Relaxed structures from a DFT study of P on Mo's site at the 1/2⟨111⟩ screw dislocation in Mo (Im-3m)

They can include metastable forms and reference structures, such as a clean host or a free molecule. Learned potentials proposed many of the starting structures, and made any amorphous part.

The defect in the perfect supercell (Mo215P), relaxed in PBEsol with the first 36 atoms held:
216
Lattice="20.444 0 -0.9035 11.4997 19.9182 0 0 0 8.1315" pbc="T T T"
Mo 7.667 8.853 0
Mo 11.5 11.066 0
Mo 23 13.279 0
Mo 19.166 15.492 0
Mo 10.222 8.853 0.904
Mo 6.389 11.066 0.904
Mo 17.889 13.279 0.904
Mo 21.722 15.492 0.904
Mo 8.944 6.639 1.807
Mo 8.944 11.066 1.807
Mo 20.444 13.279 1.807
Mo 20.444 17.705 1.807
Mo 7.667 8.853 2.711
Mo 11.5 11.066 2.711
Mo 23 13.279 2.711
Mo 19.166 15.492 2.711
Mo 10.222 8.853 3.614
Mo 6.389 11.066 3.614
Mo 17.889 13.279 3.614
Mo 21.722 15.492 3.614
Mo 8.944 6.639 4.518
Mo 8.944 11.066 4.518
Mo 20.444 13.279 4.518
Mo 20.444 17.705 4.518
Mo 7.667 8.853 5.421
Mo 11.5 11.066 5.421
Mo 23 13.279 5.421
Mo 19.166 15.492 5.421
Mo 10.222 8.853 6.325
Mo 6.389 11.066 6.325
Mo 17.889 13.279 6.325
Mo 21.722 15.492 6.325
Mo 8.944 6.639 7.228
Mo 8.944 11.066 7.228
Mo 20.444 13.279 7.228
Mo 20.444 17.705 7.228
Mo 20.435 0.018 -0.903
Mo 7.665 0.001 0
Mo 15.341 0.004 0.003
Mo 3.829 2.214 0.001
Mo 11.508 2.213 -0.002
P 19.167 2.21 -0.001
Mo 7.665 4.425 0
Mo 15.341 4.422 0.002
Mo 22.991 4.423 -0.003
Mo 11.502 6.638 0
Mo 19.167 6.629 0
Mo 15.337 8.847 0.003
Mo 22.996 8.848 -0.003
Mo 19.167 11.063 0
Mo 7.666 13.281 0.002
Mo 15.334 13.277 -0.001
Mo 11.498 15.498 0
Mo 26.837 15.498 0.004
Mo 15.328 17.708 -0.001
Mo 23.002 17.707 0
Mo 30.666 17.716 0
Mo 2.548 0.004 0.902
Mo 10.223 0.001 0.904
Mo 17.899 0.021 0.903
Mo 6.381 2.214 0.906
Mo 14.059 2.213 0.903
Mo 21.698 2.215 0.901
Mo 10.223 4.425 0.904
Mo 17.897 4.41 0.904
Mo 6.387 6.638 0.904
Mo 14.06 6.637 0.905
Mo 21.719 6.635 0.9
Mo 17.89 8.847 0.904
Mo 14.055 11.068 0.904
Mo 21.722 11.064 0.902
Mo 10.222 13.282 0.904
Mo 25.555 13.279 0.905
Mo 14.051 15.498 0.901
Mo 29.389 15.498 0.905
Mo 17.887 17.707 0.904
Mo 25.559 17.708 0.905
Mo 5.106 0.003 1.808
Mo 12.781 0.001 1.808
Mo 20.44 0.005 1.809
Mo 8.947 2.213 1.807
Mo 16.615 2.214 1.812
Mo 5.105 4.425 1.807
Mo 12.78 4.425 1.807
Mo 20.44 4.42 1.809
Mo 16.618 6.63 1.808
Mo 20.443 8.849 1.806
Mo 5.11 8.852 1.807
Mo 12.779 8.852 1.807
Mo 16.612 11.063 1.808
Mo 24.277 11.066 1.807
Mo 12.778 13.281 1.808
Mo 28.11 13.282 1.808
Mo 16.609 15.493 1.807
Mo 24.279 15.494 1.808
Mo 12.775 17.709 1.804
Mo 28.116 17.716 1.808
Mo 7.667 0.001 2.711
Mo 15.338 0 2.711
Mo 3.82 2.215 2.71
Mo 11.504 2.213 2.71
Mo 19.163 2.211 2.701
Mo 7.667 4.425 2.711
Mo 15.337 4.426 2.712
Mo 22.995 4.423 2.708
Mo 3.831 6.637 2.709
Mo 11.502 6.639 2.712
Mo 19.165 6.635 2.709
Mo 22.996 8.847 2.708
Mo 15.333 8.852 2.713
Mo 19.167 11.062 2.711
Mo 15.332 13.28 2.71
Mo 11.499 15.498 2.711
Mo 26.833 15.493 2.713
Mo 15.331 17.707 2.708
Mo 23.002 17.706 2.712
Mo 30.663 17.71 2.71
Mo 2.553 0.005 3.611
Mo 10.223 0 3.613
Mo 17.892 0.007 3.614
Mo 6.389 2.213 3.616
Mo 14.072 2.212 3.611
Mo 21.714 2.213 3.609
Mo 10.222 4.426 3.613
Mo 17.892 4.42 3.613
Mo 6.387 6.638 3.614
Mo 14.064 6.635 3.614
Mo 21.715 6.627 3.607
Mo 17.889 8.844 3.613
Mo 14.057 11.065 3.615
Mo 21.722 11.065 3.612
Mo 10.22 13.283 3.615
Mo 25.557 13.281 3.615
Mo 14.052 15.496 3.612
Mo 29.387 15.502 3.613
Mo 17.887 17.707 3.615
Mo 25.563 17.71 3.614
Mo 5.104 0.006 4.516
Mo 12.784 0.005 4.52
Mo 20.44 0.007 4.519
Mo 8.944 2.213 4.518
Mo 16.619 2.215 4.523
Mo 5.104 4.422 4.516
Mo 12.785 4.421 4.52
Mo 20.441 4.42 4.518
Mo 16.62 6.625 4.523
Mo 24.269 6.635 4.518
Mo 20.446 8.843 4.519
Mo 5.111 8.852 4.516
Mo 12.777 8.852 4.52
Mo 16.612 11.066 4.519
Mo 24.276 11.064 4.517
Mo 12.776 13.279 4.517
Mo 16.611 15.493 4.516
Mo 24.278 15.493 4.52
Mo 12.769 17.72 4.512
Mo 28.118 17.718 4.525
Mo 7.666 0 5.423
Mo 15.337 0.004 5.424
Mo 3.816 2.214 5.425
Mo 11.5 2.213 5.42
Mo 19.17 2.216 5.431
Mo 7.666 4.427 5.423
Mo 15.336 4.422 5.424
Mo 22.995 4.427 5.421
Mo 11.501 6.638 5.421
Mo 19.169 6.635 5.422
Mo 15.336 8.849 5.423
Mo 22.999 8.852 5.419
Mo 19.168 11.062 5.42
Mo 7.666 13.28 5.423
Mo 15.331 13.28 5.42
Mo 11.5 15.501 5.422
Mo 26.836 15.498 5.424
Mo 15.324 17.71 5.422
Mo 23.002 17.707 5.421
Mo 2.551 0.001 6.324
Mo 10.222 0.002 6.324
Mo 17.892 0.006 6.323
Mo 6.384 2.214 6.326
Mo 14.069 2.212 6.326
Mo 21.718 2.214 6.319
Mo 10.222 4.425 6.325
Mo 17.893 4.421 6.324
Mo 6.387 6.639 6.324
Mo 14.057 6.638 6.327
Mo 21.716 6.629 6.324
Mo 17.89 8.847 6.324
Mo 14.057 11.064 6.325
Mo 21.723 11.063 6.324
Mo 10.221 13.283 6.325
Mo 25.555 13.279 6.325
Mo 14.056 15.493 6.322
Mo 10.224 17.71 6.327
Mo 17.886 17.706 6.324
Mo 25.558 17.708 6.327
Mo 5.108 0.002 7.228
Mo 12.784 0.002 7.228
Mo 8.942 2.213 7.229
Mo 16.635 2.212 7.231
Mo 5.107 4.426 7.228
Mo 12.783 4.424 7.228
Mo 20.434 4.406 7.229
Mo 16.613 6.636 7.231
Mo 24.273 6.637 7.227
Mo 20.443 8.847 7.227
Mo 5.11 8.851 7.228
Mo 12.779 8.852 7.229
Mo 16.611 11.064 7.228
Mo 24.278 11.066 7.227
Mo 12.777 13.282 7.227
Mo 8.946 15.496 7.229
Mo 16.61 15.493 7.228
Mo 24.279 15.493 7.229
Mo 12.771 17.715 7.227
Mo 28.114 17.71 7.233
